Relaxed surfaces of ScTc4Ti2 (R-3m)

Miller indices refer to the conventional cell with roughly a = 4.4 Å, c = 19.6 Å. A slab's termination, or an adsorbate's site, needn't be the most stable one. Unless it was free, the lattice is the bulk crystal's, which may come from another functional.

A (0001) slab (2 Sc, 8 Tc and 4 Ti atoms), relaxed in r2SCAN with the first 6 atoms held:
14
Lattice="4.3467 0 0 -2.1734 3.7644 0 0 0 26.9432" pbc="T T F"
Tc 0 2.51 11.083
Ti 2.173 1.255 12.173
Tc 0 0 12.952
Sc 0 2.51 13.991
Tc 2.173 1.255 15.03
Ti 0 0 15.809
Sc 0 0 7.406
Tc 0 2.51 8.547
Ti 2.173 1.255 9.253
Tc 0 0 10.33
Tc 0 2.51 16.889
Tc 2.173 1.255 17.665
Ti 0 0 18.619
Tc 0 2.51 19.306

A (0001) slab (4 Sc, 16 Tc and 8 Ti atoms), relaxed in r2SCAN:
28
Lattice="4.3467 0 0 0 7.5287 0 0 0 27.9822" pbc="T T F"
Sc 0 0.001 7.553
Tc 0 2.569 8.59
Tc 2.173 6.207 8.588
Ti 2.173 1.282 9.327
Ti 0 5.009 9.37
Tc 0 0.005 10.33
Tc 2.173 3.734 10.326
Tc 0 2.512 11.087
Tc 2.173 6.276 11.08
Ti 2.173 1.268 12.19
Ti 0 5.005 12.192
Tc 0 0.002 12.942
Tc 2.173 3.761 12.961
Sc 0 2.509 14.001
Sc 2.173 6.275 13.982
Tc 2.173 1.253 15.04
Tc 0 5.023 15.021
Ti 2.173 3.779 15.79
Ti 0 7.516 15.792
Tc 0 2.508 16.902
Tc 2.173 6.271 16.896
Tc 2.173 1.25 17.653
Tc 0 5.05 17.656
Ti 2.173 3.775 18.613
Ti 0 7.502 18.655
Tc 0 2.576 19.394
Tc 2.173 6.214 19.393
Sc 2.173 1.253 20.429

A (10-17) slab (5 Sc, 20 Tc and 10 Ti atoms), relaxed in r2SCAN:
35
Lattice="4.3467 0 0 -2.1734 10.9515 0 0 0 24.0611" pbc="T T F"
Sc 2.173 6.767 7.367
Tc 2.173 0.666 7.636
Ti 2.173 3.649 7.552
Tc 0 8.462 7.557
Tc 0 1.992 7.735
Tc 0 5.037 7.651
Ti 2.173 9.902 7.71
Tc 0 3.614 9.72
Ti 0 6.729 9.675
Tc 0 0.464 9.756
Ti 2.173 1.949 9.831
Tc 2.173 5.065 9.814
Tc 2.173 8.178 9.842
Sc 0 9.789 9.842
Tc 2.173 3.54 11.93
Tc 2.173 6.664 11.928
Sc 0 1.894 12.031
Ti 0 5.014 12.024
Ti 2.173 9.726 12.037
Tc 2.173 0.248 12.131
Tc 0 8.076 12.133
Ti 2.173 1.839 14.231
Sc 2.173 4.95 14.219
Tc 0 6.561 14.219
Tc 0 9.674 14.247
Tc 0 0.174 14.342
Tc 0 3.324 14.305
Ti 2.173 8.011 14.386
Tc 0 1.796 16.327
Tc 2.173 3.122 16.425
Ti 0 4.838 16.351
Tc 2.173 9.702 16.41
Ti 2.173 0.139 16.509
Tc 2.173 6.278 16.504
Sc 0 7.973 16.695

A (11-20) slab (5 Sc, 20 Tc and 10 Ti atoms), relaxed in r2SCAN:
35
Lattice="7.006 0 0 -2.6968 7.0291 0 0 0 23.5934" pbc="T T F"
Sc 0 0 7.271
Tc 5.055 1.983 7.533
Ti 0.758 2.999 7.517
Ti 3.551 4.03 7.517
Tc -0.746 5.046 7.533
Tc 2.758 1.061 7.596
Tc 1.551 5.968 7.596
Ti 4.881 0.508 9.61
Tc 0.489 1.542 9.583
Tc 2.953 2.49 9.618
Tc 1.357 4.539 9.618
Tc 3.82 5.487 9.583
Ti -0.572 6.521 9.61
Sc -1.348 3.515 9.662
Sc 0 0 11.797
Tc 2.702 1.038 11.797
Tc 5.127 1.962 11.797
Ti 0.797 2.975 11.797
Ti 3.513 4.054 11.797
Tc -0.818 5.067 11.797
Tc 1.607 5.992 11.797
Sc -1.348 3.515 13.931
Ti 4.881 0.508 13.983
Tc 0.489 1.542 14.011
Tc 2.953 2.49 13.976
Tc 1.357 4.539 13.976
Tc 3.82 5.487 14.011
Ti -0.572 6.521 13.983
Tc 2.758 1.061 15.998
Tc 1.551 5.968 15.998
Tc 5.055 1.983 16.061
Ti 0.758 2.999 16.076
Ti 3.551 4.03 16.076
Tc -0.746 5.046 16.061
Sc 0 0 16.323

A (01-12) slab (8 Sc, 32 Tc and 16 Ti atoms), relaxed in r2SCAN:
56
Lattice="4.3467 0 0 0 14.012 0 0 0 28.9583" pbc="T T F"
Sc 0 0.186 7.388
Ti 2.173 4.968 8.126
Ti 2.173 11.907 8.084
Tc 0 2.734 8.673
Tc 0 9.626 8.712
Tc 2.173 0.547 8.923
Tc 2.173 7.587 9.063
Tc 0 5.181 9.398
Tc 0 12.19 9.355
Tc 2.173 3.002 9.886
Tc 2.173 10.005 9.891
Ti 0 0.82 10.418
Ti 0 7.807 10.436
Sc 2.173 5.682 11.001
Sc 2.173 12.693 10.97
Ti 0 3.521 11.503
Ti 0 10.522 11.501
Tc 2.173 1.364 12.013
Tc 2.173 8.377 11.998
Tc 0 6.18 12.531
Tc 0 13.197 12.507
Tc 2.173 3.785 12.929
Tc 2.173 10.795 12.92
Tc 0 1.601 13.441
Tc 0 8.605 13.434
Ti 2.173 6.459 13.965
Ti 2.173 13.47 13.952
Sc 0 4.305 14.487
Sc 0 11.319 14.472
Ti 2.173 2.154 15.006
Ti 2.173 9.165 14.993
Tc 0 0.011 15.517
Tc 0 7.019 15.524
Tc 2.173 4.829 16.038
Tc 2.173 11.839 16.03
Tc 0 9.444 16.428
Tc 0 2.427 16.451
Tc 2.173 0.249 16.945
Tc 2.173 7.248 16.961
Ti 0 5.102 17.457
Ti 0 12.103 17.456
Sc 2.173 2.931 17.988
Sc 2.173 9.943 17.957
Ti 0 0.793 18.541
Ti 0 7.817 18.523
Tc 2.173 5.619 19.067
Tc 2.173 12.623 19.072
Tc 0 3.434 19.604
Tc 0 10.443 19.561
Tc 2.173 8.037 19.895
Tc 2.173 1.065 20.035
Tc 0 5.999 20.246
Tc 0 12.89 20.285
Ti 2.173 10.656 20.832
Ti 2.173 3.718 20.875
Sc 0 1.426 21.57

A (01-15) slab (4 Sc, 16 Tc and 8 Ti atoms), relaxed in r2SCAN:
28
Lattice="4.3467 0 0 2.1734 9.0636 0 0 0 25.234" pbc="T T F"
Tc 2.173 1.474 7.597
Tc 4.347 3.096 8.05
Ti 2.173 5.429 8.301
Sc 4.346 7.801 8.391
Ti 4.347 0.854 8.931
Tc 2.173 3.097 9.357
Tc 4.347 5.271 9.617
Tc 2.173 7.563 10.067
Tc 2.173 0.726 10.529
Ti 4.347 2.929 10.952
Sc 2.173 5.152 11.284
Ti 4.347 7.312 11.552
Tc 4.347 0.369 11.956
Tc 2.174 2.592 12.354
Tc 4.347 4.999 12.88
Tc 2.173 7.222 13.278
Ti 2.174 0.279 13.682
Sc 4.347 2.439 13.95
Ti 2.173 4.663 14.282
Tc 4.347 6.865 14.705
Tc 4.347 0.029 15.167
Tc 2.173 2.32 15.617
Tc 4.347 4.494 15.878
Ti 2.173 6.738 16.303
Sc 4.347 8.853 16.843
Ti 4.347 2.163 16.933
Tc 2.174 4.495 17.184
Tc 4.347 6.117 17.637

A (10-11) slab (4 Sc, 16 Tc and 8 Ti atoms), relaxed in r2SCAN with the first 12 atoms held:
28
Lattice="4.3467 0 0 -2.1734 6.6604 0 0 0 29.199" pbc="T T F"
Ti 0 5.111 11.685
Ti 0 2.258 12.232
Tc 2.173 6.113 12.771
Tc 2.173 3.565 13.26
Sc 2.173 0.709 13.807
Tc 0 4.514 14.355
Tc 0 1.966 14.844
Ti 2.173 5.82 15.382
Ti 2.173 2.968 15.929
Tc 2.173 0.162 16.468
Tc 0 4.274 16.956
Sc 0 1.418 17.504
Tc 0 0.627 7.708
Ti 2.173 4.467 8.102
Ti 2.173 1.464 8.662
Tc 0 5.396 9.058
Tc 0 2.84 9.526
Sc 2.173 6.652 10.152
Tc 2.173 3.813 10.577
Tc 2.173 1.259 11.169
Tc 2.173 5.232 18.023
Tc 2.173 2.667 18.635
Ti 0 6.541 19.125
Ti 0 3.631 19.653
Tc 0 0.891 20.174
Tc 2.173 5.026 20.513
Sc 2.173 2.129 21.324
Tc 0 5.745 21.447

A (10-14) slab (4 Sc, 16 Tc and 8 Ti atoms), relaxed in r2SCAN:
28
Lattice="4.3467 0 0 0 8.2449 0 0 0 26.2922" pbc="T T F"
Tc 0 4.954 7.774
Ti 2.173 6.571 7.943
Sc 2.173 1.413 8.408
Tc 0 7.913 8.373
Tc 0 2.936 9.085
Ti 2.173 4.274 9.576
Tc 0 5.919 9.943
Tc 2.173 7.307 10.414
Ti 0 0.699 10.715
Tc 2.173 2.05 11.244
Sc 0 3.642 11.696
Tc 2.173 5.234 12.013
Ti 0 6.652 12.559
Tc 2.173 0.032 12.878
Tc 0 1.338 13.414
Ti 2.173 2.963 13.734
Tc 0 4.381 14.279
Sc 2.173 5.973 14.596
Tc 0 7.565 15.048
Ti 2.173 0.671 15.577
Tc 0 2.308 15.878
Tc 2.173 3.696 16.35
Ti 0 5.341 16.716
Tc 2.173 6.678 17.207
Tc 2.173 1.702 17.919
Sc 0 8.202 17.884
Ti 0 3.044 18.349
Tc 2.173 4.661 18.519

A (1 0 -1 10) slab (12 Sc, 48 Tc and 24 Ti atoms), relaxed in r2SCAN:
84
Lattice="4.3467 0 0 0 28.3009 0 0 0 25.3405" pbc="T T F"
Sc 0 0.053 7.517
Tc 2.173 26.631 7.905
Tc 2.173 12.512 8.016
Ti 0 25.253 7.968
Ti 0 11.11 8.066
Tc 2.173 9.49 8.432
Tc 2.173 23.601 8.386
Tc 0 8.158 8.521
Tc 0 22.285 8.485
Ti 2.173 6.439 8.834
Ti 2.173 20.573 8.831
Tc 0 4.99 8.912
Tc 0 19.115 8.916
Sc 2.173 3.289 8.975
Sc 2.173 17.401 9.049
Tc 0 1.729 9.575
Tc 0 15.754 9.575
Ti 2.173 0.265 9.7
Ti 2.173 14.354 9.764
Tc 0 12.798 10.036
Tc 0 26.978 10.02
Tc 2.173 25.512 10.119
Tc 2.173 11.355 10.182
Ti 0 9.741 10.519
Ti 0 23.876 10.462
Tc 2.173 8.26 10.635
Tc 2.173 22.392 10.607
Sc 0 20.795 10.934
Sc 0 6.659 10.957
Tc 2.173 5.065 11.228
Tc 2.173 19.203 11.223
Ti 0 3.608 11.328
Ti 0 17.735 11.319
Tc 2.173 2.009 11.768
Tc 2.173 16.15 11.766
Tc 0 0.563 11.874
Tc 0 14.712 11.869
Ti 2.173 27.244 12.214
Ti 2.173 13.081 12.252
Tc 0 25.773 12.322
Tc 0 11.616 12.374
Sc 2.173 24.167 12.637
Sc 2.173 10.012 12.704
Tc 0 8.406 13.018
Tc 0 22.562 12.967
Ti 2.173 6.935 13.127
Ti 2.173 21.098 13.088
Tc 0 5.315 13.467
Tc 0 19.467 13.472
Tc 2.173 3.869 13.573
Tc 2.173 18.029 13.574
Ti 0 2.27 14.012
Ti 0 16.444 14.022
Tc 2.173 0.813 14.113
Tc 2.173 14.976 14.117
Sc 0 13.384 14.406
Sc 0 27.52 14.383
Tc 2.173 11.786 14.733
Tc 2.173 25.918 14.706
Ti 0 24.437 14.822
Ti 0 10.302 14.878
Tc 2.173 8.666 15.222
Tc 2.173 22.824 15.159
Tc 0 7.201 15.321
Tc 0 21.38 15.305
Ti 2.173 5.613 15.641
Ti 2.173 19.825 15.576
Tc 0 4.149 15.765
Tc 0 18.425 15.765
Sc 2.173 16.778 16.291
Tc 0 0.888 16.429
Sc 2.173 2.589 16.365
Tc 0 15.063 16.424
Ti 2.173 13.605 16.51
Ti 2.173 27.74 16.507
Tc 0 26.02 16.819
Tc 0 11.894 16.855
Tc 2.173 24.689 16.909
Tc 2.173 10.578 16.954
Tc 2.173 21.666 17.324
Ti 0 23.068 17.275
Tc 2.173 7.547 17.436
Ti 0 8.926 17.372
Sc 0 5.825 17.824

A (21-37) slab (9 Sc, 36 Tc and 18 Ti atoms), relaxed in r2SCAN:
63
Lattice="9.3205 0 0 -2.2255 9.0509 0 0 0 25.1445" pbc="T T F"
Sc 8.272 3.891 7.393
Ti 2.586 0.025 7.609
Tc 7.609 1.277 7.613
Tc 4.2 5.07 7.703
Tc -0.558 6.7 7.709
Ti 4.716 7.786 7.68
Tc 3.195 2.662 7.767
Sc 2.018 6.737 8.631
Ti 5.665 2.795 8.727
Tc 1.377 4.099 8.703
Tc 4.862 0.362 8.766
Ti 0.529 1.645 8.811
Tc 6.257 5.522 8.822
Tc 7.07 8.02 8.802
Tc 3.031 1.792 10.006
Tc 7.892 3.204 10.032
Ti 3.64 4.466 10.042
Ti -0.587 5.712 9.966
Tc 4.407 6.984 9.985
Sc 7.266 0.562 10.06
Tc 0.011 8.389 10.072
Tc 0.394 0.75 11.277
Tc 5.247 2.15 11.343
Sc 0.998 3.393 11.301
Tc 6.101 4.627 11.267
Tc 1.635 6.035 11.313
Ti 6.685 7.301 11.345
Ti 2.42 8.514 11.269
Ti 7.715 2.318 12.525
Tc 3.436 3.559 12.522
Tc -0.182 7.441 12.54
Ti 2.619 1.062 12.62
Tc -1.03 4.99 12.605
Sc 4.054 6.216 12.572
Tc 4.672 8.872 12.622
Tc 5.087 1.231 13.801
Ti 1.424 5.13 13.8
Tc 6.473 6.396 13.831
Sc -2.21 9.038 13.843
Tc 0.619 2.63 13.868
Ti 5.688 3.917 13.875
Tc 2.008 7.804 13.877
Tc 2.442 0.177 15.113
Tc 7.303 1.588 15.138
Sc 3.068 2.818 15.084
Tc 8.097 4.043 15.073
Ti 4.469 7.966 15.102
Tc 3.702 5.447 15.16
Ti -0.625 6.719 15.178
Ti 0.484 1.736 16.333
Tc 1.039 4.411 16.342
Tc 1.851 6.909 16.322
Ti 4.669 0.586 16.418
Tc 5.472 3.018 16.378
Tc 6.732 8.332 16.442
Sc 6.091 5.694 16.513
Tc 7.139 0.718 17.377
Tc -0.654 5.732 17.435
Tc 3.909 7.362 17.441
Tc 2.726 2.104 17.532
Ti 7.748 3.355 17.536
Ti 3.392 4.646 17.464
Sc -0.164 8.541 17.752

A (02-21) slab (6 Sc, 24 Tc and 12 Ti atoms), relaxed in r2SCAN:
42
Lattice="4.3467 0 0 -2.1734 13.1422 0 0 0 25.8641" pbc="T T F"
Ti 0 11.311 7.616
Tc 2.173 0.84 7.905
Tc 2.173 3.28 8.129
Sc 2.173 6.427 8.108
Tc 2.173 9.338 8.73
Tc 2.173 11.928 8.794
Ti 0 1.53 9.057
Ti 0 4.416 9.277
Tc 0 7.363 9.52
Tc 0 9.961 9.799
Sc 0 12.808 10.221
Tc 2.173 2.521 10.392
Tc 2.173 5.156 10.538
Ti 2.173 7.966 10.867
Ti 2.173 10.865 11.259
Tc 0 0.559 11.533
Tc 0 3.145 11.704
Sc 0 6.036 11.921
Tc 0 8.919 12.289
Tc 0 11.506 12.572
Ti 2.173 1.192 12.868
Ti 2.173 4.121 12.996
Tc 2.173 6.95 13.292
Tc 2.173 9.537 13.575
Sc 2.173 12.419 13.943
Tc 0 2.168 14.16
Tc 0 4.754 14.331
Ti 0 7.59 14.605
Ti 0 10.49 14.998
Tc 2.173 0.157 15.326
Tc 2.173 2.792 15.472
Sc 2.173 5.648 15.643
Tc 2.173 8.494 16.065
Tc 2.173 11.092 16.344
Ti 0 0.897 16.587
Ti 0 3.783 16.808
Tc 0 6.528 17.07
Tc 0 9.117 17.135
Tc 2.173 2.034 17.735
Sc 0 12.028 17.756
Tc 2.173 4.473 17.959
Ti 2.173 7.144 18.248

A (02-27) slab (7 Sc, 28 Tc and 14 Ti atoms), relaxed in r2SCAN with the first 28 atoms held:
49
Lattice="4.3467 0 0 2.1734 15.7573 0 0 0 25.8102" pbc="T T F"
Tc 4.347 0.371 10.489
Sc 4.347 9.462 10.547
Ti 2.173 11.671 10.519
Tc 4.347 13.878 10.489
Tc 2.173 2.796 10.605
Tc 4.347 5.047 10.605
Ti 2.173 7.253 10.575
Sc 2.173 0.534 12.11
Ti 4.347 2.743 12.081
Tc 2.173 4.95 12.051
Tc 4.347 7.201 12.051
Ti 2.173 14.083 12.138
Tc 2.173 9.625 12.168
Tc 4.347 11.876 12.168
Ti 4.347 9.573 13.644
Tc 2.173 11.779 13.614
Tc 4.347 14.03 13.614
Tc 4.347 0.698 13.731
Tc 2.173 2.949 13.73
Ti 4.347 5.155 13.701
Sc 2.173 7.364 13.672
Ti 2.173 0.645 15.207
Tc 4.347 2.852 15.177
Tc 2.173 5.103 15.177
Sc 2.173 14.193 15.235
Tc 4.347 7.527 15.293
Tc 2.173 9.778 15.293
Ti 4.347 11.985 15.263
Tc 4.347 5.253 7.579
Ti 4.347 9.443 7.594
Tc 2.173 7.063 7.723
Sc 4.347 2.734 8.889
Tc 2.173 9.403 8.887
Ti 2.173 4.923 8.97
Tc 4.347 7.2 8.967
Tc 4.347 11.763 9.104
Ti 2.173 0.363 9.161
Tc 2.173 13.761 9.224
Ti 2.173 7.583 16.639
Tc 4.347 9.783 16.558
Tc 4.347 0.732 16.795
Ti 2.173 3.018 16.796
Tc 2.173 11.916 16.8
Sc 4.347 5.196 16.887
Tc 4.347 14.261 16.893
Tc 2.173 0.956 18.063
Tc 4.347 2.655 18.21
Ti 2.173 14.298 18.214
Sc 4.347 11.922 18.382

A (10-10) slab (9 Sc, 36 Tc and 18 Ti atoms), relaxed in r2SCAN:
63
Lattice="4.3467 0 0 0 19.6233 0 0 0 24.9383" pbc="T T F"
Sc 0 19.614 7.307
Tc 0 5.297 7.626
Ti 0 8.347 7.623
Ti 0 11.29 7.624
Tc 0 14.137 7.619
Tc 0 16.548 7.63
Tc 0 2.862 7.709
Sc 2.173 6.504 8.631
Tc 2.173 1.029 8.655
Tc 2.173 3.65 8.714
Tc 2.173 12.083 8.699
Ti 2.173 14.877 8.69
Ti 2.173 17.765 8.673
Tc 2.173 9.46 8.761
Ti 0 1.804 9.914
Tc 0 7.578 9.912
Tc 0 18.607 9.867
Ti 0 4.731 9.973
Tc 0 10.231 9.96
Sc 0 13.119 10.013
Tc 0 15.982 9.963
Tc 2.173 2.908 11.198
Tc 2.173 5.518 11.221
Ti 2.173 8.363 11.21
Ti 2.173 11.294 11.226
Tc 2.173 16.722 11.21
Sc 2.173 19.619 11.168
Tc 2.173 14.132 11.258
Tc 0 1.034 12.445
Ti 0 17.823 12.411
Tc 0 3.613 12.476
Sc 0 6.541 12.469
Tc 0 9.469 12.462
Tc 0 12.048 12.493
Ti 0 14.883 12.528
Ti 2.173 1.788 13.712
Ti 2.173 4.719 13.728
Tc 2.173 7.564 13.717
Tc 2.173 10.174 13.74
Tc 2.173 15.984 13.728
Tc 2.173 18.573 13.681
Sc 2.173 13.087 13.77
Sc 0 19.587 14.925
Tc 0 2.851 14.978
Tc 0 5.504 15.027
Ti 0 8.351 14.965
Ti 0 11.278 15.024
Tc 0 16.724 14.975
Tc 0 14.099 15.071
Tc 2.173 0.999 16.239
Tc 2.173 3.623 16.177
Tc 2.173 9.432 16.224
Ti 2.173 17.828 16.248
Sc 2.173 6.579 16.307
Tc 2.173 12.053 16.283
Ti 2.173 14.941 16.266
Tc 0 10.22 17.229
Ti 0 1.793 17.315
Ti 0 4.735 17.316
Tc 0 7.785 17.312
Tc 0 16.157 17.308
Tc 0 18.568 17.32
Sc 0 13.091 17.631

A (01-18) slab (6 Sc, 24 Tc and 12 Ti atoms), relaxed in r2SCAN with the first 16 atoms held:
42
Lattice="4.3467 0 0 0 11.9814 0 0 0 26.8497" pbc="T T F"
Tc 2.173 0.932 11.179
Sc 0 5.674 11.56
Tc 2.173 10.415 11.941
Tc 0 3.004 12.06
Ti 2.173 7.718 12.398
Ti 0 0.476 12.777
Tc 2.173 5.19 13.116
Tc 0 9.76 13.234
Sc 2.173 2.52 13.615
Tc 0 7.261 13.996
Tc 2.173 11.831 14.115
Ti 0 4.564 14.454
Ti 2.173 9.303 14.832
Tc 0 2.036 15.171
Tc 2.173 6.606 15.289
Sc 0 11.347 15.67
Sc 0 0.01 7.435
Tc 2.173 4.642 8.069
Tc 0 9.564 8.149
Ti 2.173 2.091 8.417
Ti 0 6.881 8.744
Tc 2.173 11.577 8.991
Tc 0 4.114 9.109
Sc 2.173 8.902 9.463
Tc 0 1.592 9.852
Tc 2.173 6.184 9.997
Ti 0 10.889 10.322
Ti 2.173 3.614 10.767
Tc 0 8.348 11.037
Tc 2.173 4.113 16.011
Tc 0 8.693 16.241
Ti 2.173 1.433 16.452
Ti 0 6.206 16.839
Tc 2.173 10.823 17.24
Tc 0 3.445 17.352
Sc 2.173 8.113 17.87
Tc 0 0.952 18.106
Tc 2.173 5.362 18.198
Ti 0 10.375 18.478
Ti 2.173 2.862 18.922
Tc 2.173 0.443 19.182
Tc 0 4.941 19.226

A (11-26) slab (6 Sc, 24 Tc and 12 Ti atoms), relaxed in r2SCAN with the first 16 atoms held:
42
Lattice="7.5287 0 0 2.5096 7.8537 0 0 0 25.3866" pbc="T T F"
Tc 3.764 3.38 10.696
Tc 7.529 0.016 11.07
Sc 6.274 4.245 11.271
Tc 2.51 0.62 11.472
Tc 8.783 5.11 11.846
Ti 5.019 1.528 12.075
Ti 3.764 5.759 12.277
Tc 7.529 2.177 12.506
Tc 6.274 6.667 12.88
Sc 2.51 3.042 13.081
Tc 8.783 7.271 13.282
Tc 5.019 3.908 13.656
Ti 1.255 0.325 13.885
Ti 7.529 4.556 14.088
Tc 3.764 0.974 14.316
Tc 2.51 5.464 14.691
Sc 6.312 6.689 7.617
Tc 7.487 2.364 7.674
Tc 2.408 2.796 8.083
Tc 8.751 7.664 8.342
Ti 5.021 3.846 8.523
Ti 1.166 0.359 8.744
Tc 7.481 4.559 8.858
Tc 3.791 1.199 9.249
Sc 2.498 5.429 9.3
Tc 6.25 1.875 9.725
Tc 5.033 6.318 9.957
Ti 1.27 2.742 10.278
Ti 7.543 6.952 10.456
Sc 6.282 1.815 14.839
Tc 4.984 6.103 15.097
Tc 1.24 2.683 15.512
Ti 7.524 6.958 15.719
Ti 3.792 3.355 15.876
Tc 2.526 7.619 16.182
Tc 6.209 4.224 16.439
Tc 8.795 4.892 16.72
Sc 2.548 0.633 16.804
Tc 5.206 1.441 17.17
Ti 3.791 5.795 17.4
Ti 7.337 2.098 17.567
Tc 6.291 6.238 17.711

A (11-23) slab (10 Sc, 40 Tc and 20 Ti atoms), relaxed in r2SCAN:
70
Lattice="7.5287 0 0 -2.5096 13.7854 0 0 0 25.2124" pbc="T T F"
Sc 5.002 13.723 7.46
Tc 2.485 12.56 7.94
Tc 3.775 5.738 7.989
Ti 1.254 5.193 8.147
Ti -0.026 11.932 8.154
Tc 5.063 11.017 8.498
Tc 6.307 4.13 8.552
Tc 3.775 3.524 8.725
Tc 2.564 10.377 8.75
Ti 1.237 2.454 9.002
Ti -0.033 9.215 8.99
Tc 6.302 1.711 9.156
Tc 5.084 8.612 9.194
Sc 3.754 0.708 9.325
Sc 2.538 7.608 9.433
Tc 0.011 6.599 9.819
Tc -1.262 13.49 9.785
Ti 5.028 5.868 10.078
Ti 3.749 12.736 10.084
Tc 2.48 4.854 10.436
Tc 1.219 11.715 10.424
Tc 0.014 4.107 10.668
Tc -1.249 10.987 10.687
Ti 5.002 3.073 10.986
Ti 3.766 9.964 11.027
Tc 2.499 2.336 11.217
Tc 1.237 9.225 11.246
Sc 0.001 1.351 11.579
Sc -1.248 8.248 11.607
Tc 5 0.389 11.847
Tc 3.761 7.287 11.894
Ti 1.259 6.551 12.133
Ti 0.002 13.444 12.103
Tc 6.271 5.509 12.502
Tc 5.023 12.394 12.481
Tc 3.767 4.81 12.71
Tc 2.505 11.71 12.732
Ti 1.251 3.768 13.08
Ti -0.002 10.66 13.11
Tc 6.277 3.032 13.319
Tc 5.038 9.93 13.365
Sc 3.758 2.071 13.606
Sc 2.509 8.969 13.633
Tc 1.273 1.094 13.966
Tc 0.011 7.983 13.995
Ti 6.272 0.355 14.186
Ti 5.036 7.246 14.227
Tc 2.496 6.212 14.544
Tc 1.249 13.117 14.525
Tc 0.03 5.465 14.777
Tc -1.219 12.389 14.788
Ti 5.01 4.451 15.134
Ti 3.779 11.368 15.129
Tc 2.498 3.72 15.394
Tc 1.262 10.615 15.427
Sc -0.028 2.711 15.779
Sc -1.245 9.611 15.887
Tc 4.954 1.707 16.019
Tc 3.736 8.608 16.057
Ti 2.543 1.104 16.222
Ti 1.273 7.865 16.21
Tc 6.263 6.795 16.487
Tc 4.965 13.728 16.463
Tc 3.731 6.189 16.66
Tc 2.466 13.087 16.715
Ti 1.256 5.126 17.066
Ti 0.026 12.172 17.058
Tc 6.263 4.581 17.224
Tc 5.044 11.544 17.273
Sc 2.527 10.382 17.752

A (0 1 -1 14) slab (8 Sc, 32 Tc and 16 Ti atoms), relaxed in r2SCAN with the first 21 atoms held:
56
Lattice="4.3467 0 0 0 18.7453 0 0 0 25.5036" pbc="T T F"
Tc 2.173 3.027 11.34
Tc 2.173 16.416 11.34
Sc 2.173 5.741 11.438
Ti 2.173 11.079 11.391
Ti 2.173 0.403 11.486
Tc 2.173 8.455 11.536
Tc 2.173 13.811 11.536
Ti 0 7.551 12.704
Tc 0 12.888 12.654
Tc 0 18.244 12.654
Sc 0 2.213 12.752
Tc 0 4.928 12.85
Tc 0 10.283 12.85
Ti 0 15.62 12.799
Ti 2.173 4.024 14.018
Tc 2.173 9.361 13.968
Tc 2.173 14.716 13.967
Ti 2.173 12.093 14.113
Sc 2.173 17.431 14.065
Tc 2.173 1.4 14.163
Tc 2.173 6.756 14.163
Sc 0 16.27 7.521
Ti 0 2.873 7.596
Tc 0 0.413 7.72
Tc 0 5.449 7.815
Tc 2.173 4.679 8.708
Sc 2.173 12.877 8.764
Ti 2.173 18.182 8.81
Tc 2.173 2.07 8.908
Ti 2.173 7.562 8.948
Tc 2.173 10.212 8.983
Tc 2.173 15.568 8.968
Tc 0 6.559 9.995
Tc 0 1.175 10.071
Sc 0 9.3 10.115
Ti 0 14.608 10.094
Ti 0 3.867 10.21
Tc 0 11.955 10.234
Tc 0 17.326 10.2
Ti 0 0.565 15.303
Tc 0 5.875 15.308
Tc 0 11.172 15.267
Tc 0 3.261 15.417
Ti 0 8.51 15.372
Sc 0 13.852 15.389
Tc 0 16.611 15.503
Tc 2.173 7.527 16.513
Tc 2.173 12.984 16.54
Tc 2.173 2.36 16.593
Ti 2.173 4.995 16.626
Ti 2.173 15.591 16.552
Sc 2.173 10.29 16.677
Tc 2.173 18.494 16.795
Tc 0 4.064 17.718
Tc 0 17.713 17.67
Ti 0 1.616 17.9
